Relaxed point defects in NiPt2P6 (Pbca)

Each is one defect in a periodic cell, named by the atoms that it adds and removes. Nearby atoms may have rearranged, and its site needn't be the most stable one. Unless it was free, the lattice is the bulk crystal's, which may come from another functional.

One interstitial Ni atom (Ni17P96Pt32, charge +2), loosely relaxed in r2SCAN:
145
Lattice="0 0 11.3001 0 -11.294 5.6501 16.9219 0 0" pbc="T T T"
Pt 11.247 -0.006 0.004
P 3.397 -0.631 0.609
P 14.787 -0.604 0.605
P 9.067 -0.726 0.686
P 7.874 -3.482 2.167
P 2.113 -3.442 2.204
P 13.487 -3.437 2.206
P 0.562 -0.669 2.163
P 6.318 -0.641 2.237
P 11.901 -0.62 2.203
Pt 14.137 -5.635 2.824
Pt 5.658 -2.852 2.826
Pt 11.252 -2.817 2.826
Ni 16.915 -2.826 2.819
Pt 2.772 -0.019 2.81
Ni 8.478 -0.05 2.919
P 5.008 -5.044 3.439
P 10.601 -5.031 3.422
P 3.422 -2.22 3.434
P 14.794 -2.211 3.432
P 16.344 -4.984 3.474
P 9.045 -2.194 3.508
P 0.556 -7.812 4.984
P 6.344 -7.828 5.009
P 11.929 -7.841 5.02
P 2.112 -5.043 5.028
P 7.871 -4.968 4.974
P 13.502 -5.026 5.025
P 0.575 -2.16 4.989
P 6.329 -2.237 5.047
P 11.909 -2.208 5.027
Ni 8.609 -8.277 5.468
Pt 2.749 -8.467 5.626
Pt 14.134 -8.476 5.649
Pt 5.658 -5.634 5.641
Pt 11.277 -5.635 5.641
Ni 16.918 -5.649 5.642
Pt 2.783 -2.822 5.634
Ni 16.915 -0.003 5.645
Ni 8.461 -2.829 5.659
Pt 14.133 -2.827 5.655
Pt 5.656 -0.007 5.655
Pt 11.26 -0.009 5.66
P 4.921 -9.06 6.244
P 10.59 -9.034 6.231
P 16.332 -9.143 6.299
P 3.421 -6.256 6.251
P 9.088 -6.249 6.258
P 14.801 -6.249 6.253
P 16.338 -3.487 6.298
P 5.008 -3.442 6.27
P 10.596 -3.418 6.254
P 9.062 -0.679 6.324
P 3.423 -0.623 6.261
P 14.797 -0.604 6.257
Ni 6.994 -9.477 6.474
P 13.488 -9.085 7.848
P 0.571 -6.313 7.809
P 11.909 -6.255 7.846
P 7.876 -3.491 7.811
P 0.566 -0.668 7.81
P 2.095 -9.092 7.856
P 6.326 -6.268 7.867
P 2.119 -3.441 7.853
P 13.488 -3.438 7.856
P 6.321 -0.625 7.866
P 11.902 -0.616 7.861
P 7.93 -9.222 8.259
Pt 14.127 -11.284 8.477
Pt 5.649 -8.501 8.517
Pt 11.263 -8.454 8.476
Ni 16.911 -8.475 8.47
Pt 2.785 -5.665 8.459
Ni 8.462 -5.648 8.467
Pt 14.134 -5.637 8.476
Pt 5.663 -2.849 8.47
Pt 11.251 -2.811 8.476
Ni 16.916 -2.828 8.468
Pt 2.778 -0.016 8.457
Ni 8.461 -0.006 8.48
P 4.994 -10.707 9.106
P 10.612 -10.693 9.094
P 16.336 -10.636 9.129
P 3.413 -7.866 9.081
P 14.793 -7.86 9.082
P 5.013 -5.043 9.086
P 10.599 -5.031 9.075
P 16.344 -4.988 9.126
P 3.424 -2.218 9.083
P 9.041 -2.18 9.136
P 14.792 -2.213 9.085
P 9.107 -7.725 9.207
P 0.573 -7.81 10.639
P 7.866 -4.985 10.644
P 0.569 -2.167 10.638
P 2.113 -10.699 10.684
P 13.488 -10.681 10.682
P 7.867 -10.643 10.72
P 6.324 -7.879 10.734
P 11.917 -7.858 10.682
P 2.115 -5.055 10.682
P 13.488 -5.035 10.676
P 6.321 -2.27 10.692
P 11.9 -2.211 10.679
Pt 2.781 -8.472 11.284
Ni 8.472 -8.461 11.336
Pt 14.134 -8.48 11.303
Pt 11.26 -5.655 11.298
Ni 16.918 -5.651 11.292
Pt 5.656 -5.648 11.29
Pt 2.775 -2.832 11.282
Ni 8.462 -2.846 11.306
Pt 14.125 -2.832 11.304
Pt 5.613 -0.086 11.279
Ni 16.906 -0.008 11.294
P 4.998 -9.102 11.925
P 10.604 -9.071 11.904
P 16.339 -9.139 11.948
P 3.425 -6.271 11.908
P 9.048 -6.291 11.948
P 14.799 -6.252 11.903
P 4.999 -3.456 11.926
P 16.333 -3.493 11.947
P 10.589 -3.431 11.903
P 2.111 -9.09 13.5
P 7.886 -9.122 13.499
P 13.497 -9.088 13.504
P 0.57 -6.311 13.458
P 6.327 -6.259 13.512
P 11.915 -6.256 13.497
Pt 14.13 -11.286 14.128
Pt 5.663 -8.485 14.119
Ni 16.915 -8.475 14.117
Pt 11.273 -8.45 14.109
Pt 2.78 -5.663 14.108
Ni 8.465 -5.624 14.095
P 5.004 -10.697 14.737
P 10.598 -10.675 14.733
P 3.416 -7.861 14.723
P 14.799 -7.859 14.731
P 9.087 -7.733 14.698
P 16.337 -10.637 14.776
P 7.867 -10.798 16.295
P 2.093 -10.706 16.325
P 13.479 -10.677 16.33

One interstitial Ni atom (Ni17P96Pt32, charge +4), loosely relaxed in r2SCAN:
145
Lattice="0 0 11.3001 0 -11.294 5.6501 16.9219 0 0" pbc="T T T"
Pt 11.224 -0.016 0.011
P 3.443 -0.619 0.61
P 14.745 -0.582 0.571
P 9.02 -0.669 0.655
P 7.869 -3.494 2.166
P 13.451 -3.458 2.208
P 2.12 -3.428 2.206
P 0.592 -0.697 2.179
P 6.317 -0.612 2.205
P 11.825 -0.642 2.228
Pt 14.118 -5.645 2.828
Pt 5.659 -2.832 2.813
Pt 11.222 -2.837 2.838
Ni 16.903 -2.824 2.819
Pt 2.794 -0.004 2.811
Ni 8.438 -0.006 2.826
Pt 14.011 -0.071 2.906
P 10.574 -5.054 3.438
P 5.022 -5.028 3.433
P 14.748 -2.251 3.45
P 3.429 -2.202 3.434
P 16.327 -4.97 3.462
P 9.017 -2.172 3.483
P 0.675 -7.633 4.813
P 6.338 -7.855 5.027
P 11.86 -7.866 5.016
P 2.137 -5.023 5.029
P 7.873 -4.986 4.992
P 13.474 -5.049 5.032
P 0.576 -2.16 5.002
P 6.331 -2.222 5.034
P 11.875 -2.228 5.044
Ni 8.45 -8.474 5.64
Pt 14.071 -8.464 5.62
Pt 2.842 -8.44 5.617
Ni 0.001 -5.608 5.63
Pt 5.668 -5.63 5.636
Pt 2.789 -2.808 5.636
Ni 8.447 -2.831 5.648
Pt 11.247 -5.664 5.658
Pt 14.11 -2.85 5.667
Pt 11.225 -0.019 5.674
Ni 16.912 -0.005 5.67
P 16.824 -8.996 6.193
P 14.799 -6.257 6.249
P 5.045 -9.075 6.263
P 10.559 -9.077 6.26
P 9.035 -6.31 6.296
P 3.451 -6.237 6.255
P 16.324 -3.474 6.306
P 5.02 -3.43 6.263
P 10.561 -3.434 6.263
P 9.02 -0.67 6.307
P 3.442 -0.614 6.255
P 14.783 -0.621 6.27
Ni 15.469 -10.01 7.208
P 7.881 -9.143 7.807
P 0.582 -6.265 7.808
P 7.872 -3.494 7.815
P 0.577 -0.662 7.82
P 2.177 -9.076 7.86
P 13.475 -9.063 7.865
P 6.33 -6.251 7.857
P 11.886 -6.269 7.862
P 2.129 -3.423 7.857
P 13.468 -3.445 7.862
P 6.324 -0.615 7.852
P 11.875 -0.63 7.868
Pt 5.668 -8.475 8.464
Pt 11.222 -8.472 8.482
Ni 0.053 -8.421 8.489
Ni 8.451 -5.653 8.472
Pt 2.795 -5.64 8.459
Pt 14.125 -5.638 8.48
Pt 5.663 -2.829 8.465
Pt 11.236 -2.831 8.487
Ni 16.911 -2.817 8.474
Pt 2.794 -0.001 8.45
Ni 8.445 -0.009 8.468
P 5.023 -10.676 9.088
P 10.545 -10.691 9.104
P 3.445 -7.831 9.092
P 9.006 -7.81 9.13
P 14.786 -7.847 9.095
P 10.575 -5.052 9.091
P 5.026 -5.024 9.087
P 16.335 -4.973 9.129
P 3.433 -2.2 9.083
P 9.021 -2.171 9.131
P 14.771 -2.22 9.086
P 16.372 -10.674 9.16
P 7.864 -10.64 10.644
P 0.579 -2.177 10.639
P 2.126 -10.689 10.694
P 13.441 -10.711 10.728
P 6.333 -7.869 10.688
P 11.881 -7.873 10.677
P 0.592 -7.798 10.652
P 13.467 -5.051 10.682
P 2.125 -5.039 10.681
P 7.868 -4.99 10.65
P 6.325 -2.219 10.686
P 11.876 -2.23 10.689
Pt 5.662 -11.286 11.287
Pt 2.796 -8.458 11.282
Ni 8.452 -8.477 11.298
Pt 14.123 -8.488 11.296
Pt 11.242 -5.664 11.306
Pt 5.663 -5.636 11.288
Ni 16.918 -5.64 11.285
Pt 2.786 -2.814 11.284
Ni 8.448 -2.832 11.298
Pt 14.109 -2.846 11.307
Ni 0.055 -0.002 11.267
P 5.024 -9.082 11.909
P 10.569 -9.083 11.91
P 16.338 -9.126 11.949
P 3.44 -6.253 11.907
P 9.036 -6.32 11.949
P 14.794 -6.242 11.907
P 5.015 -3.432 11.913
P 10.563 -3.441 11.913
P 16.331 -3.489 11.951
P 0.575 -6.277 13.435
P 2.138 -9.074 13.494
P 7.876 -9.142 13.461
P 13.473 -9.092 13.498
P 6.329 -6.255 13.506
P 11.886 -6.272 13.508
Pt 14.107 -11.292 14.129
Ni 0.001 -8.454 14.083
Pt 5.674 -8.477 14.109
Pt 11.24 -8.473 14.124
Ni 8.453 -5.654 14.123
Pt 2.79 -5.645 14.104
P 5.027 -10.677 14.73
P 10.564 -10.697 14.735
P 14.78 -7.866 14.72
P 3.454 -7.841 14.711
P 16.334 -10.623 14.755
P 9.027 -7.816 14.773
P 2.167 -10.685 16.323
P 13.42 -10.675 16.307
P 7.869 -10.638 16.288
Pt 5.662 -11.281 16.936

One interstitial Ni atom (Ni17P96Pt32, charge +1, atomic moments summing to 0.7 μB), loosely relaxed in r2SCAN:
145
Lattice="0 0 11.3001 0 -11.294 5.6501 16.9219 0 0" pbc="T T T"
Pt 11.251 -0.005 0.004
P 3.398 -0.631 0.608
P 14.785 -0.608 0.602
P 9.064 -0.718 0.682
P 7.876 -3.487 2.168
P 2.114 -3.442 2.207
P 13.486 -3.438 2.203
P 0.562 -0.668 2.161
P 6.319 -0.638 2.231
P 11.9 -0.621 2.202
Pt 14.138 -5.634 2.823
Pt 5.658 -2.849 2.824
Pt 11.253 -2.819 2.828
Ni 16.914 -2.826 2.819
Pt 2.773 -0.019 2.811
Ni 8.478 -0.047 2.912
P 5.012 -5.042 3.44
P 10.597 -5.034 3.427
P 3.423 -2.219 3.437
P 14.792 -2.212 3.431
P 16.344 -4.985 3.476
P 9.044 -2.194 3.507
P 0.555 -7.807 4.984
P 6.348 -7.828 5.013
P 11.925 -7.843 5.018
P 2.114 -5.042 5.03
P 7.877 -4.969 4.984
P 13.496 -5.029 5.024
P 0.573 -2.16 4.989
P 6.328 -2.234 5.046
P 11.906 -2.207 5.029
Ni 8.611 -8.291 5.471
Pt 2.748 -8.465 5.625
Pt 14.135 -8.479 5.648
Pt 5.658 -5.636 5.642
Pt 11.269 -5.639 5.645
Ni 16.917 -5.649 5.643
Pt 2.781 -2.82 5.637
Ni 16.916 -0.003 5.645
Ni 8.46 -2.829 5.657
Pt 14.134 -2.832 5.651
Pt 5.658 -0.005 5.652
Pt 11.262 -0.008 5.66
P 4.919 -9.058 6.246
P 10.594 -9.041 6.229
P 16.334 -9.144 6.299
P 3.42 -6.256 6.255
P 9.075 -6.267 6.277
P 14.797 -6.252 6.252
P 16.339 -3.491 6.299
P 5.01 -3.443 6.268
P 10.595 -3.422 6.254
P 9.059 -0.685 6.322
P 3.425 -0.623 6.261
P 14.794 -0.607 6.255
Ni 6.982 -9.482 6.476
P 13.486 -9.085 7.846
P 0.57 -6.312 7.81
P 11.908 -6.255 7.847
P 7.876 -3.491 7.813
P 0.567 -0.668 7.81
P 2.097 -9.09 7.857
P 6.329 -6.264 7.869
P 2.118 -3.441 7.856
P 13.486 -3.437 7.853
P 6.324 -0.624 7.863
P 11.903 -0.616 7.86
P 7.932 -9.212 8.248
Pt 14.128 -11.284 8.472
Pt 5.648 -8.496 8.52
Pt 11.262 -8.454 8.473
Ni 16.911 -8.475 8.47
Pt 2.783 -5.663 8.461
Ni 8.461 -5.638 8.474
Pt 14.134 -5.635 8.474
Pt 5.662 -2.846 8.469
Pt 11.252 -2.812 8.477
Ni 16.915 -2.828 8.468
Pt 2.779 -0.017 8.458
Ni 8.463 -0.008 8.474
P 4.996 -10.704 9.105
P 10.611 -10.693 9.093
P 16.336 -10.636 9.129
P 3.414 -7.863 9.082
P 14.791 -7.86 9.081
P 5.014 -5.041 9.089
P 10.597 -5.032 9.079
P 16.343 -4.987 9.128
P 3.424 -2.218 9.087
P 9.041 -2.175 9.135
P 14.79 -2.214 9.084
P 9.108 -7.721 9.208
P 0.573 -7.809 10.639
P 7.869 -4.981 10.646
P 0.567 -2.165 10.637
P 2.115 -10.698 10.685
P 13.488 -10.682 10.678
P 7.871 -10.643 10.712
P 6.324 -7.874 10.731
P 11.913 -7.856 10.68
P 2.118 -5.053 10.684
P 13.486 -5.035 10.675
P 6.323 -2.266 10.691
P 11.898 -2.21 10.681
Pt 2.782 -8.471 11.285
Ni 8.47 -8.463 11.332
Pt 14.134 -8.482 11.301
Pt 11.257 -5.657 11.3
Ni 16.917 -5.652 11.293
Pt 5.655 -5.649 11.293
Pt 2.772 -2.829 11.287
Ni 8.462 -2.843 11.308
Pt 14.126 -2.835 11.302
Pt 5.613 -0.085 11.274
Ni 16.907 -0.007 11.293
P 5.002 -9.102 11.926
P 10.601 -9.074 11.904
P 16.339 -9.141 11.948
P 3.424 -6.271 11.911
P 14.795 -6.254 11.902
P 5.001 -3.458 11.924
P 16.335 -3.495 11.949
P 10.589 -3.433 11.905
P 9.044 -6.297 11.953
P 2.114 -9.089 13.501
P 7.886 -9.124 13.487
P 13.496 -9.088 13.502
P 0.571 -6.311 13.459
P 6.33 -6.259 13.514
P 11.913 -6.256 13.498
Pt 14.134 -11.285 14.124
Pt 5.665 -8.486 14.119
Pt 11.271 -8.451 14.105
Ni 16.916 -8.474 14.117
Pt 2.78 -5.664 14.112
Ni 8.465 -5.631 14.099
P 5.007 -10.698 14.736
P 10.598 -10.676 14.731
P 3.42 -7.861 14.725
P 14.798 -7.859 14.729
P 9.085 -7.75 14.707
P 16.339 -10.636 14.776
P 7.883 -10.768 16.286
P 2.096 -10.703 16.326
P 13.481 -10.678 16.326

One interstitial Pt atom (Ni16P96Pt33, charge +2), loosely relaxed in r2SCAN:
145
Lattice="0 0 11.3001 0 -11.294 5.6501 16.9219 0 0" pbc="T T T"
P 14.789 -0.633 0.512
P 9.036 -0.669 0.651
P 3.445 -0.629 0.654
P 2.128 -3.454 2.235
P 7.891 -3.485 2.17
P 13.465 -3.456 2.174
P 6.35 -0.614 2.22
P 11.892 -0.627 2.173
Pt 2.809 -5.654 2.844
Ni 8.467 -5.646 2.824
Pt 5.684 -2.833 2.836
Pt 11.248 -2.82 2.808
Ni 8.47 -0.001 2.819
Pt 14.115 -0.003 2.789
Ni 16.898 -2.925 2.871
P 0.607 -0.887 2.853
Pt 2.845 -0.013 2.928
P 10.589 -5.038 3.422
P 14.762 -2.243 3.411
P 5.044 -5.031 3.461
P 16.326 -5.029 3.487
P 3.46 -2.234 3.475
P 9.047 -2.159 3.479
P 0.63 -7.757 4.895
P 11.87 -7.859 5.006
P 7.892 -4.981 4.997
P 13.477 -5.047 5.007
P 11.89 -2.216 5.011
P 6.353 -7.857 5.054
P 2.138 -5.053 5.068
P 0.617 -2.196 5.11
P 6.352 -2.217 5.055
Ni 8.465 -8.471 5.648
Pt 14.09 -8.494 5.573
Pt 11.25 -5.661 5.638
Ni 8.469 -2.824 5.648
Pt 14.118 -2.848 5.63
Pt 11.244 -0.015 5.632
Pt 5.67 -11.283 5.663
P 16.234 -9.286 5.695
Pt 2.839 -8.429 5.667
Ni 16.918 -5.675 5.655
Pt 5.688 -5.633 5.66
Pt 2.812 -2.827 5.682
P 10.581 -9.085 6.24
P 14.785 -6.275 6.233
P 10.587 -3.436 6.242
P 14.781 -0.612 6.202
P 5.054 -9.073 6.288
P 9.049 -6.316 6.301
P 3.466 -6.236 6.296
P 16.306 -3.536 6.323
P 5.049 -3.435 6.289
P 9.043 -0.666 6.302
P 3.477 -0.625 6.291
Pt 0.621 -10.277 7.209
P 7.903 -9.134 7.812
P 13.504 -9.09 7.812
P 11.898 -6.269 7.835
P 7.89 -3.485 7.821
P 13.469 -3.45 7.832
P 0.606 -0.698 7.805
P 11.869 -0.625 7.832
P 2.283 -8.951 7.947
P 0.599 -6.292 7.852
P 6.359 -6.245 7.878
P 2.131 -3.434 7.897
P 6.342 -0.609 7.88
Pt 5.713 -8.462 8.492
Pt 11.26 -8.465 8.453
Pt 2.818 -5.631 8.502
Ni 8.473 -5.646 8.474
Pt 14.124 -5.644 8.453
Ni 16.912 -2.853 8.473
Pt 5.681 -2.828 8.489
Pt 11.244 -2.822 8.46
Pt 2.817 -0.004 8.481
Ni 8.459 0 8.472
Ni 0.081 -8.316 8.691
P 14.81 -7.851 9.047
P 5.072 -10.669 9.107
P 10.597 -10.687 9.061
P 9.057 -7.808 9.126
P 5.053 -5.018 9.112
P 10.594 -5.043 9.069
P 16.333 -4.98 9.137
P 3.447 -2.202 9.117
P 9.042 -2.162 9.131
P 14.775 -2.22 9.053
P 16.243 -10.557 9.195
P 3.548 -7.777 9.193
P 13.462 -10.681 10.644
P 7.894 -10.628 10.642
P 7.891 -4.978 10.648
P 13.476 -5.041 10.649
P 0.572 -2.204 10.629
P 6.37 -7.855 10.713
P 11.896 -7.86 10.65
P 0.644 -7.731 10.733
P 2.138 -5.034 10.719
P 6.34 -2.214 10.706
P 11.883 -2.22 10.66
P 2.168 -10.652 10.792
Ni 16.826 -0.083 10.834
Ni 0.024 -11.286 11.325
Pt 5.689 -11.283 11.311
Ni 8.474 -8.468 11.298
Pt 14.12 -8.477 11.264
Pt 11.252 -5.662 11.284
Ni 0.008 -5.622 11.324
Pt 5.687 -5.629 11.313
Pt 2.79 -2.819 11.318
Ni 8.461 -2.824 11.299
Pt 14.105 -2.844 11.276
Pt 11.236 -0.017 11.278
Pt 2.844 -8.434 11.353
P 5.067 -9.08 11.94
P 10.59 -9.08 11.883
P 16.344 -9.099 11.913
P 9.05 -6.314 11.948
P 14.789 -6.248 11.876
P 16.32 -3.489 11.946
P 5.033 -3.432 11.936
P 10.581 -3.439 11.89
P 3.466 -6.233 11.953
P 2.151 -9.073 13.54
P 7.892 -9.132 13.467
P 13.453 -9.094 13.451
P 0.591 -6.297 13.456
P 6.35 -6.253 13.527
P 11.885 -6.264 13.483
Ni 0.006 -8.44 14.033
Pt 14.094 -11.285 14.054
Pt 5.689 -8.475 14.135
Pt 11.24 -8.462 14.103
Pt 14.115 -5.648 14.1
P 16.288 -10.58 14.534
P 14.766 -7.855 14.649
P 10.575 -10.684 14.713
P 5.039 -10.673 14.762
P 3.465 -7.848 14.758
P 9.041 -7.807 14.779
P 13.436 -10.71 16.275
P 7.878 -10.63 16.294
P 2.125 -10.708 16.379

One interstitial Pt atom (Ni16P96Pt33, charge +4), loosely relaxed in r2SCAN:
145
Lattice="0 0 11.3001 0 -11.294 5.6501 16.9219 0 0" pbc="T T T"
Pt 11.255 -0.008 0.007
P 9.05 -0.686 0.56
P 3.351 -0.621 0.587
P 14.789 -0.616 0.618
P 7.898 -3.48 2.193
P 13.517 -3.463 2.213
P 2.112 -3.446 2.19
P 0.543 -0.678 2.154
P 11.915 -0.656 2.206
P 6.022 -0.642 2.172
Ni 8.469 -5.65 2.827
Pt 14.148 -5.656 2.836
Pt 11.291 -2.865 2.845
Pt 5.664 -2.846 2.819
Ni 16.917 -2.834 2.819
Pt 2.731 -0.003 2.805
Pt 14.133 -0.007 2.844
Ni 8.718 -0.233 3.141
P 10.623 -5.072 3.44
P 5.01 -5.038 3.416
P 3.4 -2.216 3.426
P 14.801 -2.227 3.447
P 16.35 -4.995 3.477
P 9.13 -2.308 3.595
P 6.302 -7.853 4.979
P 11.921 -7.865 5.033
P 0.553 -7.808 4.98
P 2.107 -5.046 5.018
P 7.863 -4.984 4.992
P 13.507 -5.048 5.038
P 0.573 -2.173 4.989
P 6.342 -2.238 5.045
P 11.937 -2.239 5.049
Pt 2.757 -8.461 5.608
Ni 8.461 -8.381 5.591
Ni 16.919 -5.657 5.642
Pt 5.65 -5.63 5.615
Pt 2.784 -2.826 5.624
Pt 5.672 -0.005 5.62
Pt 14.129 -8.49 5.667
Pt 11.28 -5.671 5.663
Ni 8.479 -2.874 5.69
Pt 14.145 -2.85 5.669
Pt 11.302 -0.038 5.694
Ni 16.917 -0.016 5.652
P 4.962 -9.058 6.206
P 10.602 -9.066 6.249
P 3.414 -6.26 6.239
P 3.424 -0.623 6.243
P 16.333 -9.146 6.299
P 14.806 -6.267 6.267
P 9.068 -6.234 6.313
P 16.35 -3.507 6.304
P 5.003 -3.434 6.253
P 10.616 -3.444 6.276
P 9.083 -0.704 6.343
P 14.814 -0.629 6.28
Pt 7.511 -10.32 7.179
P 2.09 -9.087 7.829
P 7.915 -8.273 7.781
P 0.563 -6.317 7.806
P 6.309 -6.182 7.829
P 7.881 -3.472 7.829
P 2.114 -3.443 7.845
P 0.568 -0.677 7.81
P 6.327 -0.624 7.83
P 13.493 -9.104 7.863
P 11.922 -6.274 7.867
P 13.502 -3.454 7.87
P 11.925 -0.636 7.884
Pt 5.624 -8.452 8.437
Pt 2.774 -5.662 8.449
Pt 2.778 -0.014 8.435
Ni 8.471 -0.006 8.435
Pt 11.262 -8.471 8.493
Ni 16.906 -8.48 8.467
Pt 14.136 -5.653 8.493
Ni 8.484 -5.576 8.515
Pt 5.661 -2.846 8.455
Pt 11.269 -2.826 8.492
Ni 16.92 -2.836 8.468
Pt 14.139 -0.008 8.496
P 4.914 -10.654 9.118
P 16.339 -10.641 9.136
P 3.387 -7.857 9.066
P 14.79 -7.873 9.1
P 4.985 -5.029 9.099
P 10.622 -5.035 9.104
P 16.344 -4.993 9.131
P 3.418 -2.216 9.07
P 9.058 -2.16 9.123
P 14.805 -2.224 9.096
P 10.713 -10.731 9.17
P 9.181 -7.653 9.325
P 0.569 -7.822 10.635
P 0.566 -2.167 10.633
P 2.097 -10.702 10.68
P 7.934 -10.674 10.703
P 13.519 -10.698 10.709
P 6.326 -7.876 10.682
P 11.925 -7.871 10.706
P 2.114 -5.052 10.676
P 7.871 -4.969 10.663
P 13.498 -5.041 10.695
P 6.309 -2.247 10.671
P 11.908 -2.22 10.692
Pt 5.548 -0.019 11.216
Pt 2.783 -8.478 11.269
Ni 8.473 -8.474 11.317
Pt 14.14 -8.493 11.321
Ni 0 -5.658 11.295
Pt 11.27 -5.664 11.317
Pt 5.66 -5.645 11.282
Pt 2.773 -2.828 11.276
Ni 8.447 -2.825 11.305
Pt 14.136 -2.841 11.315
Ni 16.904 -0.008 11.29
P 5.013 -9.097 11.892
P 10.611 -9.092 11.931
P 3.428 -6.277 11.893
P 14.808 -6.267 11.915
P 5.003 -3.46 11.906
P 10.599 -3.434 11.924
P 16.347 -9.153 11.957
P 9.054 -6.272 11.988
P 16.343 -3.497 11.952
P 7.877 -9.137 13.447
P 2.111 -9.089 13.487
P 13.498 -9.104 13.523
P 0.577 -6.319 13.458
P 6.333 -6.252 13.496
P 11.925 -6.285 13.509
Pt 5.658 -8.482 14.084
Pt 11.263 -8.471 14.137
Ni 16.918 -8.481 14.118
Pt 2.787 -5.661 14.094
P 4.997 -10.683 14.676
P 10.611 -10.693 14.735
P 3.417 -7.859 14.709
P 14.801 -7.874 14.747
P 9.047 -7.804 14.749
P 16.342 -10.639 14.778
P 7.866 -10.676 16.151
P 2.082 -10.683 16.296
P 13.489 -10.693 16.34

One interstitial Pt atom (Ni16P96Pt33, charge +1, atomic moments summing to 0.7 μB), loosely relaxed in r2SCAN:
145
Lattice="0 0 11.3001 0 -11.294 5.6501 16.9219 0 0" pbc="T T T"
P 14.792 -0.634 0.531
P 9.035 -0.671 0.649
P 3.438 -0.626 0.646
P 2.13 -3.452 2.226
P 7.888 -3.484 2.167
P 13.47 -3.458 2.176
P 6.346 -0.611 2.216
P 11.894 -0.629 2.176
Pt 2.806 -5.652 2.837
Pt 5.68 -2.83 2.829
Pt 11.249 -2.823 2.812
P 0.6 -0.892 2.781
Ni 8.468 -0.001 2.818
Pt 14.117 -0.008 2.799
Ni 16.9 -2.924 2.867
Pt 2.841 -0.012 2.912
P 10.589 -5.042 3.425
P 14.766 -2.246 3.416
P 5.04 -5.03 3.455
P 16.331 -5.028 3.488
P 3.455 -2.231 3.469
P 9.046 -2.161 3.478
P 0.625 -7.759 4.899
P 11.873 -7.862 5.013
P 7.891 -4.981 4.994
P 13.481 -5.048 5.013
P 11.893 -2.218 5.014
P 6.353 -7.856 5.051
P 2.134 -5.05 5.061
P 0.608 -2.19 5.094
P 6.349 -2.215 5.05
Ni 8.467 -8.471 5.648
Pt 14.094 -8.496 5.578
Pt 11.252 -5.664 5.642
Ni 8.469 -2.825 5.647
Pt 14.122 -2.849 5.634
Pt 11.247 -0.017 5.634
Pt 5.67 -11.28 5.657
P 16.233 -9.282 5.713
Pt 2.84 -8.432 5.658
Ni 16.917 -5.671 5.652
Pt 5.683 -5.632 5.654
Pt 2.809 -2.826 5.672
P 10.583 -9.088 6.244
P 14.787 -6.277 6.24
P 10.588 -3.438 6.243
P 14.782 -0.614 6.216
P 5.052 -9.074 6.284
P 9.047 -6.315 6.302
P 3.46 -6.238 6.289
P 16.314 -3.536 6.32
P 5.045 -3.434 6.282
P 9.043 -0.668 6.301
P 3.47 -0.622 6.287
Pt 0.6 -10.248 7.243
P 7.903 -9.132 7.812
P 13.509 -9.092 7.819
P 11.901 -6.271 7.841
P 7.888 -3.484 7.816
P 13.474 -3.45 7.837
P 0.609 -0.694 7.792
P 11.873 -0.627 7.835
P 2.286 -8.948 7.93
P 0.596 -6.29 7.85
P 6.357 -6.243 7.873
P 2.131 -3.428 7.888
P 6.341 -0.605 7.875
Pt 5.71 -8.46 8.489
Pt 11.263 -8.469 8.458
Pt 2.816 -5.625 8.497
Ni 8.473 -5.646 8.473
Pt 14.127 -5.645 8.459
Pt 5.681 -2.824 8.482
Pt 11.243 -2.823 8.462
Ni 16.916 -2.849 8.468
Pt 2.816 -0.005 8.477
Ni 8.46 0 8.471
Ni 0.073 -8.298 8.7
P 5.065 -10.667 9.104
P 10.598 -10.69 9.063
P 14.812 -7.854 9.061
P 9.059 -7.809 9.127
P 5.051 -5.015 9.106
P 10.595 -5.045 9.073
P 16.339 -4.976 9.137
P 3.446 -2.201 9.113
P 9.041 -2.163 9.13
P 14.783 -2.22 9.057
P 16.249 -10.586 9.232
P 3.539 -7.775 9.187
P 7.895 -10.627 10.642
P 7.891 -4.979 10.645
P 0.57 -2.185 10.62
P 13.469 -10.683 10.651
P 6.368 -7.856 10.711
P 11.9 -7.861 10.657
P 0.638 -7.731 10.737
P 2.135 -5.032 10.714
P 13.48 -5.042 10.655
P 6.338 -2.212 10.702
P 11.886 -2.221 10.661
P 2.165 -10.656 10.771
Ni 16.833 -0.072 10.872
Ni 0.019 -11.285 11.334
Pt 5.689 -11.281 11.305
Ni 8.476 -8.469 11.297
Pt 14.124 -8.479 11.273
Pt 2.839 -8.438 11.349
Pt 11.255 -5.663 11.29
Ni 0.008 -5.623 11.33
Pt 5.683 -5.63 11.305
Pt 2.788 -2.818 11.31
Ni 8.46 -2.825 11.297
Pt 14.109 -2.844 11.279
Pt 11.236 -0.02 11.281
P 5.063 -9.08 11.936
P 10.592 -9.082 11.887
P 16.347 -9.103 11.93
P 9.049 -6.313 11.949
P 14.792 -6.251 11.882
P 3.461 -6.237 11.946
P 16.328 -3.483 11.941
P 5.03 -3.431 11.928
P 10.582 -3.439 11.892
P 2.147 -9.076 13.535
P 7.893 -9.132 13.466
P 13.456 -9.097 13.458
P 0.588 -6.3 13.457
P 6.347 -6.252 13.522
P 11.888 -6.268 13.489
Ni 0.005 -8.448 14.043
Pt 14.099 -11.29 14.064
Pt 5.69 -8.475 14.132
Pt 11.242 -8.466 14.109
Pt 14.117 -5.65 14.105
Ni 8.467 -5.646 14.123
P 16.296 -10.598 14.565
P 10.578 -10.688 14.716
P 14.767 -7.859 14.658
P 5.036 -10.672 14.757
P 3.461 -7.849 14.751
P 9.043 -7.808 14.78
P 13.443 -10.713 16.284
P 7.88 -10.629 16.293
P 2.13 -10.704 16.353
